Relaxed structures from a DFT study of RuO(hfac) adsorbed on Ru(0001)

They can include metastable forms and reference structures, such as a clean host or a free molecule. Learned potentials proposed many of the starting structures, and made any amorphous part.

A slab (C5F6HO3Ru101), relaxed in rev-vdW-DF2 with the first 50 atoms held:
116
Lattice="13.5531 0 0 -6.7765 11.7373 0 0 0 27.5" pbc="T T F"
Ru 0 1.565 6
Ru 2.711 1.565 6
Ru 5.421 1.565 6
Ru 8.132 1.565 6
Ru 10.842 1.565 6
Ru -1.355 3.912 6
Ru 1.355 3.912 6
Ru 4.066 3.912 6
Ru 6.777 3.912 6
Ru 9.487 3.912 6
Ru -2.711 6.26 6
Ru 0 6.26 6
Ru 2.711 6.26 6
Ru 5.421 6.26 6
Ru 8.132 6.26 6
Ru -4.066 8.607 6
Ru -1.355 8.607 6
Ru 1.355 8.607 6
Ru 4.066 8.607 6
Ru 6.776 8.607 6
Ru -5.421 10.955 6
Ru -2.711 10.955 6
Ru 0 10.955 6
Ru 2.711 10.955 6
Ru 5.421 10.955 6
Ru 1.355 0.782 8.138
Ru 4.066 0.782 8.138
Ru 6.777 0.782 8.138
Ru 9.487 0.782 8.138
Ru 12.198 0.782 8.138
Ru 0 3.13 8.138
Ru 2.711 3.13 8.138
Ru 5.421 3.13 8.138
Ru 8.132 3.13 8.138
Ru 10.843 3.13 8.138
Ru -1.355 5.477 8.138
Ru 1.355 5.477 8.138
Ru 4.066 5.477 8.138
Ru 6.777 5.477 8.138
Ru 9.487 5.477 8.138
Ru -2.711 7.825 8.138
Ru 0 7.825 8.138
Ru 2.711 7.825 8.138
Ru 5.421 7.825 8.138
Ru 8.132 7.825 8.138
Ru -4.066 10.172 8.138
Ru -1.355 10.172 8.138
Ru 1.355 10.172 8.138
Ru 4.066 10.172 8.138
Ru 6.777 10.172 8.138
Ru 0.003 1.573 10.267
Ru 2.713 1.569 10.277
Ru 5.427 1.564 10.278
Ru 8.13 1.567 10.27
Ru 10.843 1.57 10.271
Ru -1.354 3.911 10.274
Ru 1.355 3.92 10.274
Ru 4.068 3.905 10.276
Ru 6.779 3.907 10.282
Ru 9.488 3.911 10.281
Ru -2.715 6.26 10.273
Ru 0.004 6.265 10.275
Ru 2.713 6.255 10.268
Ru 5.424 6.253 10.268
Ru 8.138 6.266 10.264
Ru -4.069 8.602 10.266
Ru -1.355 8.612 10.283
Ru 1.356 8.609 10.276
Ru 4.05 8.604 10.283
Ru 6.776 8.609 10.284
Ru -5.412 10.953 10.273
Ru -2.704 10.958 10.284
Ru 0.005 10.955 10.278
Ru 2.697 10.958 10.267
Ru 5.436 10.968 10.267
Ru 1.371 0.813 12.333
Ru 4.075 0.786 12.339
Ru 6.802 0.765 12.338
Ru 9.494 0.796 12.338
Ru 12.194 0.814 12.328
Ru 0.004 3.147 12.34
Ru 2.714 3.137 12.337
Ru 5.426 3.125 12.341
Ru 8.14 3.124 12.342
Ru 10.839 3.135 12.337
Ru 4.057 5.434 12.33
Ru 6.772 5.434 12.326
Ru -1.36 5.476 12.336
Ru 1.36 5.475 12.338
Ru 9.497 5.473 12.338
Ru -2.717 7.818 12.341
Ru -0.063 7.807 12.34
Ru -4.019 10.191 12.329
Ru -1.352 10.168 12.342
Ru 5.48 7.742 12.372
Ru 8.111 7.819 12.409
Ru 1.405 10.147 12.436
Ru 6.842 10.228 12.4
Ru 4.092 10.325 12.35
Ru 2.61 7.754 12.452
O 2.193 9.004 14.01
Ru 4.135 8.848 14.204
O 5.94 7.735 14.364
C 7.276 8.202 14.412
C 7.381 9.689 14.531
H -5.152 10.04 14.738
C 6.379 10.475 15.185
F 1.218 0.529 15.361
F 7.92 6.119 15.416
O 5.167 10.171 15.436
F 12.655 1.043 15.591
C 7.983 7.465 15.552
F -4.261 7.814 15.634
C 0.019 0.08 15.821
F 7.415 7.767 16.752
F -6.643 11.662 17.157

A slab (C5F6HO3Ru101), relaxed in rev-vdW-DF2 with the first 50 atoms held:
116
Lattice="13.5531 0 0 -6.7765 11.7373 0 0 0 27.5" pbc="T T F"
Ru 0 1.565 6
Ru 2.711 1.565 6
Ru 5.421 1.565 6
Ru 8.132 1.565 6
Ru 10.842 1.565 6
Ru -1.355 3.912 6
Ru 1.355 3.912 6
Ru 4.066 3.912 6
Ru 6.777 3.912 6
Ru 9.487 3.912 6
Ru -2.711 6.26 6
Ru 0 6.26 6
Ru 2.711 6.26 6
Ru 5.421 6.26 6
Ru 8.132 6.26 6
Ru -4.066 8.607 6
Ru -1.355 8.607 6
Ru 1.355 8.607 6
Ru 4.066 8.607 6
Ru 6.776 8.607 6
Ru -5.421 10.955 6
Ru -2.711 10.955 6
Ru 0 10.955 6
Ru 2.711 10.955 6
Ru 5.421 10.955 6
Ru 1.355 0.782 8.138
Ru 4.066 0.782 8.138
Ru 6.777 0.782 8.138
Ru 9.487 0.782 8.138
Ru 12.198 0.782 8.138
Ru 0 3.13 8.138
Ru 2.711 3.13 8.138
Ru 5.421 3.13 8.138
Ru 8.132 3.13 8.138
Ru 10.843 3.13 8.138
Ru -1.355 5.477 8.138
Ru 1.355 5.477 8.138
Ru 4.066 5.477 8.138
Ru 6.777 5.477 8.138
Ru 9.487 5.477 8.138
Ru -2.711 7.825 8.138
Ru 0 7.825 8.138
Ru 2.711 7.825 8.138
Ru 5.421 7.825 8.138
Ru 8.132 7.825 8.138
Ru -4.066 10.172 8.138
Ru -1.355 10.172 8.138
Ru 1.355 10.172 8.138
Ru 4.066 10.172 8.138
Ru 6.777 10.172 8.138
Ru 9.484 3.894 10.246
Ru -0.002 1.565 10.271
Ru 2.707 1.566 10.269
Ru 5.418 1.562 10.282
Ru 8.126 1.557 10.279
Ru 10.846 1.559 10.281
Ru -1.353 3.919 10.273
Ru 1.361 3.912 10.272
Ru 4.067 3.904 10.275
Ru 6.783 3.912 10.265
Ru 5.437 6.234 10.274
Ru -2.704 6.258 10.262
Ru 0.003 6.263 10.284
Ru 2.711 6.256 10.276
Ru 8.121 6.274 10.265
Ru -4.07 8.608 10.281
Ru -1.364 8.603 10.289
Ru 1.347 8.604 10.274
Ru 4.054 8.617 10.272
Ru 6.772 8.616 10.3
Ru 0.001 10.949 10.282
Ru -5.41 10.954 10.271
Ru -2.702 10.959 10.275
Ru 2.708 10.954 10.272
Ru 5.427 10.952 10.26
Ru 1.366 0.795 12.332
Ru 4.062 0.788 12.337
Ru 6.774 0.76 12.336
Ru 9.478 0.796 12.333
Ru 12.189 0.836 12.332
Ru 0.006 3.135 12.332
Ru 2.7 3.121 12.342
Ru 5.414 3.11 12.34
Ru 8.151 3.079 12.323
Ru 10.861 3.108 12.323
Ru 9.512 5.436 12.326
Ru -1.325 5.471 12.335
Ru 1.366 5.474 12.338
Ru 4.046 5.467 12.336
Ru 0.011 7.831 12.34
Ru 2.686 7.813 12.34
Ru -4.041 10.231 12.335
Ru -1.351 10.17 12.341
Ru 1.385 10.168 12.334
Ru 6.776 5.463 12.442
Ru 5.283 7.726 12.368
Ru -2.773 7.839 12.378
Ru 8.206 7.85 12.447
Ru 4.083 10.171 12.417
Ru 6.8 10.284 12.429
O 5.49 10.275 13.961
O -4.078 7.357 14.177
Ru 6.379 8.549 14.223
C 8.285 5.179 14.377
C 9.504 5.99 14.361
C 6.926 5.68 14.611
H 8.454 4.145 14.709
F -1.709 5.968 14.936
F 6.076 3.445 15.029
O 6.816 6.934 15.145
C -2.96 5.56 15.333
C 6.027 4.755 15.438
F 4.731 5.141 15.386
F 10.651 4.214 15.479
F -3.161 6.097 16.554
F 6.392 4.755 16.741

A slab (C5F6HO3Ru101), relaxed in rev-vdW-DF2 with the first 50 atoms held:
116
Lattice="13.5531 0 0 -6.7765 11.7373 0 0 0 27.5" pbc="T T F"
Ru 0 1.565 6
Ru 2.711 1.565 6
Ru 5.421 1.565 6
Ru 8.132 1.565 6
Ru 10.842 1.565 6
Ru -1.355 3.912 6
Ru 1.355 3.912 6
Ru 4.066 3.912 6
Ru 6.777 3.912 6
Ru 9.487 3.912 6
Ru -2.711 6.26 6
Ru 0 6.26 6
Ru 2.711 6.26 6
Ru 5.421 6.26 6
Ru 8.132 6.26 6
Ru -4.066 8.607 6
Ru -1.355 8.607 6
Ru 1.355 8.607 6
Ru 4.066 8.607 6
Ru 6.776 8.607 6
Ru -5.421 10.955 6
Ru -2.711 10.955 6
Ru 0 10.955 6
Ru 2.711 10.955 6
Ru 5.421 10.955 6
Ru 1.355 0.782 8.138
Ru 4.066 0.782 8.138
Ru 6.777 0.782 8.138
Ru 9.487 0.782 8.138
Ru 12.198 0.782 8.138
Ru 0 3.13 8.138
Ru 2.711 3.13 8.138
Ru 5.421 3.13 8.138
Ru 8.132 3.13 8.138
Ru 10.843 3.13 8.138
Ru -1.355 5.477 8.138
Ru 1.355 5.477 8.138
Ru 4.066 5.477 8.138
Ru 6.777 5.477 8.138
Ru 9.487 5.477 8.138
Ru -2.711 7.825 8.138
Ru 0 7.825 8.138
Ru 2.711 7.825 8.138
Ru 5.421 7.825 8.138
Ru 8.132 7.825 8.138
Ru -4.066 10.172 8.138
Ru -1.355 10.172 8.138
Ru 1.355 10.172 8.138
Ru 4.066 10.172 8.138
Ru 6.777 10.172 8.138
Ru 4.068 3.889 10.243
Ru -4.056 8.607 10.25
Ru -0.003 1.571 10.263
Ru 2.703 1.56 10.281
Ru 5.426 1.555 10.279
Ru 8.131 1.564 10.28
Ru 10.843 1.571 10.273
Ru -1.358 3.912 10.274
Ru 1.35 3.916 10.276
Ru 6.772 3.921 10.272
Ru 9.484 3.908 10.277
Ru -2.714 6.257 10.276
Ru -0.004 6.263 10.284
Ru 2.7 6.257 10.257
Ru 5.429 6.273 10.262
Ru 8.122 6.251 10.291
Ru -1.347 8.601 10.274
Ru 1.357 8.605 10.287
Ru 4.065 8.61 10.273
Ru 6.782 8.609 10.311
Ru -5.439 10.953 10.282
Ru -2.708 10.955 10.28
Ru 0.002 10.954 10.277
Ru 2.704 10.958 10.274
Ru 5.415 10.959 10.28
Ru 1.375 0.81 12.33
Ru 4.066 0.787 12.334
Ru 6.779 0.763 12.336
Ru 9.491 0.788 12.337
Ru 12.179 0.814 12.331
Ru -0.003 3.132 12.338
Ru 2.69 3.099 12.328
Ru 5.414 3.085 12.324
Ru 8.147 3.112 12.343
Ru 10.849 3.127 12.343
Ru 4.031 5.426 12.306
Ru -1.363 5.473 12.34
Ru 1.324 5.473 12.336
Ru 9.517 5.467 12.347
Ru -2.698 7.819 12.338
Ru -0.012 7.832 12.339
Ru -4.024 10.199 12.329
Ru -1.349 10.165 12.337
Ru 1.357 10.171 12.34
Ru 4.025 10.229 12.336
Ru 2.745 7.832 12.372
Ru 5.291 7.815 12.429
Ru 8.298 7.763 12.399
Ru 6.774 10.304 12.416
Ru 6.786 5.464 12.465
O 4.091 7.281 14.195
Ru 6.989 8.392 14.199
C 5.294 5.097 14.344
O 7.188 10.216 14.332
C 4.069 5.911 14.35
H 5.115 4.052 14.644
C 6.654 5.572 14.642
F 1.735 5.89 14.938
F 7.495 3.315 14.966
O 6.776 6.792 15.241
C 2.984 5.46 15.317
F 2.916 4.109 15.421
C 7.536 4.606 15.439
F 8.83 4.992 15.43
F 3.195 5.956 16.552
F 7.141 4.542 16.73

A slab (C5F6HO3Ru101), relaxed in rev-vdW-DF2 with the first 50 atoms held:
116
Lattice="13.5531 0 0 -6.7765 11.7373 0 0 0 27.5" pbc="T T F"
Ru 0 1.565 6
Ru 2.711 1.565 6
Ru 5.421 1.565 6
Ru 8.132 1.565 6
Ru 10.842 1.565 6
Ru -1.355 3.912 6
Ru 1.355 3.912 6
Ru 4.066 3.912 6
Ru 6.777 3.912 6
Ru 9.487 3.912 6
Ru -2.711 6.26 6
Ru 0 6.26 6
Ru 2.711 6.26 6
Ru 5.421 6.26 6
Ru 8.132 6.26 6
Ru -4.066 8.607 6
Ru -1.355 8.607 6
Ru 1.355 8.607 6
Ru 4.066 8.607 6
Ru 6.776 8.607 6
Ru -5.421 10.955 6
Ru -2.711 10.955 6
Ru 0 10.955 6
Ru 2.711 10.955 6
Ru 5.421 10.955 6
Ru 1.355 0.782 8.138
Ru 4.066 0.782 8.138
Ru 6.777 0.782 8.138
Ru 9.487 0.782 8.138
Ru 12.198 0.782 8.138
Ru 0 3.13 8.138
Ru 2.711 3.13 8.138
Ru 5.421 3.13 8.138
Ru 8.132 3.13 8.138
Ru 10.843 3.13 8.138
Ru -1.355 5.477 8.138
Ru 1.355 5.477 8.138
Ru 4.066 5.477 8.138
Ru 6.777 5.477 8.138
Ru 9.487 5.477 8.138
Ru -2.711 7.825 8.138
Ru 0 7.825 8.138
Ru 2.711 7.825 8.138
Ru 5.421 7.825 8.138
Ru 8.132 7.825 8.138
Ru -4.066 10.172 8.138
Ru -1.355 10.172 8.138
Ru 1.355 10.172 8.138
Ru 4.066 10.172 8.138
Ru 6.777 10.172 8.138
Ru -0.007 1.563 10.272
Ru 2.703 1.561 10.267
Ru 5.42 1.563 10.276
Ru 8.137 1.559 10.266
Ru 10.847 1.563 10.272
Ru -1.357 3.914 10.273
Ru 1.349 3.916 10.278
Ru 4.073 3.91 10.281
Ru 6.767 3.91 10.28
Ru 9.491 3.915 10.279
Ru -2.713 6.262 10.277
Ru -0.001 6.262 10.277
Ru 2.712 6.26 10.277
Ru 5.42 6.262 10.266
Ru 8.128 6.258 10.278
Ru -4.066 8.606 10.274
Ru -1.356 8.609 10.293
Ru 1.355 8.605 10.273
Ru 4.068 8.605 10.276
Ru 6.775 8.605 10.276
Ru -5.421 10.952 10.271
Ru -2.715 10.951 10.286
Ru 0.002 10.952 10.285
Ru 2.708 10.952 10.271
Ru 5.421 10.957 10.274
Ru 1.346 0.783 12.339
Ru 9.497 0.782 12.34
Ru 12.197 0.78 12.344
Ru -0.001 3.124 12.338
Ru 10.845 3.124 12.338
Ru 2.665 3.154 12.332
Ru 8.175 3.153 12.331
Ru -1.356 5.466 12.335
Ru 1.358 5.476 12.336
Ru 4.05 5.497 12.336
Ru 6.79 5.497 12.336
Ru 9.484 5.475 12.336
Ru -2.726 7.809 12.337
Ru 0.019 7.809 12.336
Ru 2.719 7.821 12.344
Ru 5.422 7.827 12.343
Ru 8.124 7.821 12.342
Ru -4.107 10.171 12.336
Ru 1.397 10.169 12.336
Ru 4.068 10.17 12.338
Ru 6.774 10.17 12.339
Ru 3.94 0.716 12.396
Ru 6.905 0.711 12.394
Ru 5.42 3.194 12.407
Ru -1.356 10.159 12.398
Ru 5.427 1.19 14.241
O 5.43 3.069 14.308
O -1.356 10.76 14.632
F -2.46 8.179 15.153
F -0.259 8.165 15.156
C -1.357 8.656 15.791
C -1.347 10.193 15.79
O 5.447 1.366 16.319
F -1.362 8.139 17.03
C -1.328 10.819 17.033
C 5.458 0.469 17.21
H -1.319 10.193 17.919
C 5.487 1.042 18.643
F 6.592 1.795 18.818
F 4.406 1.822 18.851
F 5.489 0.073 19.586
